Relaxed crystal structures

Dy(HCO2)3 (R3m), relaxed in r2SCAN+rVV10:
{"group": "R3m", "cell": {"a": 10.297, "c": 3.938}, "sites": [["Dy", "3a", 0, 0, 0], ["H", "9b", 0.161, 0.839, 0.4786], ["C", "9b", 0.1795, 0.8205, 0.213], ["O", "9b", 0.1312, 0.8688, 0.982], ["O", "9b", 0.2495, 0.7505, 0.1611]]}

Dy2(CN2)NBr (Cmmm), relaxed in r2SCAN+rVV10:
{"group": "Cmmm", "cell": {"a": 9.155, "b": 13.053, "c": 3.706}, "sites": [["Dy", "4g", 0.2186, 0, 0], ["Dy", "4j", 0, 0.3681, 0.5], ["C", "4e", 0.25, 0.25, 0], ["N", "4h", 0.3454, 0, 0.5], ["N", "8p", 0.1691, 0.3248, 0], ["Br", "4j", 0, 0.1273, 0.5]]}

DyAlCO (P63mc), relaxed in r2SCAN+rVV10:
{"group": "P6_3mc", "cell": {"a": 3.433, "c": 10.407}, "sites": [["Dy", "2b", "1/3", "2/3", 0], ["Al", "2a", 0, 0, 0.2212], ["C", "2b", "1/3", "2/3", 0.6506], ["O", "2a", 0, 0, 0.3936]]}

DyAlCO (R-3m), relaxed in r2SCAN+rVV10:
{"group": "R-3m", "cell": {"a": 3.569, "c": 28.253}, "sites": [["Dy", "6c", 0, 0, 0.3871], ["Al", "6c", 0, 0, 0.1958], ["C", "6c", 0, 0, 0.1212], ["O", "6c", 0, 0, 0.3027]]}

Dy2(CN2)3 (C2/m), relaxed in r2SCAN+rVV10:
{"group": "C2/m", "cell": {"a": 14.2, "b": 3.743, "c": 5.207, "beta": 95.53}, "sites": [["Dy", "4i", 0.134, 0, 0.5709], ["C", "2a", 0, 0, 0], ["C", "4i", 0.3284, 0, 0.9045], ["N", "4i", 0.0127, 0, 0.2355], ["N", "4i", 0.3097, 0, 0.667], ["N", "4i", 0.3437, 0, 0.1365]]}

Dy(CN2)F (Cmcm), relaxed in r2SCAN+rVV10:
{"group": "Cmcm", "cell": {"a": 3.471, "b": 8.963, "c": 7.4}, "sites": [["Dy", "4c", 0, 0.2685, 0.25], ["C", "4a", 0, 0, 0], ["N", "8f", 0, 0.1285, 0.5543], ["F", "4c", 0, 0.607, 0.25]]}

Dy2CF2 (P-3m1), relaxed in r2SCAN+rVV10:
{"group": "P-3m1", "cell": {"a": 3.652, "c": 6.278}, "sites": [["Dy", "2d", "1/3", "2/3", 0.2148], ["C", "1a", 0, 0, 0], ["F", "2d", "1/3", "2/3", 0.6116]]}

DyAlCO (R-3m), relaxed in r2SCAN+rVV10:
{"group": "R-3m", "cell": {"a": 3.451, "c": 30.864}, "sites": [["Dy", "3a", 0, 0, 0], ["Dy", "3b", 0, 0, 0.5], ["Al", "6c", 0, 0, 0.2406], ["C", "6c", 0, 0, 0.1148], ["O", "6c", 0, 0, 0.2993]]}
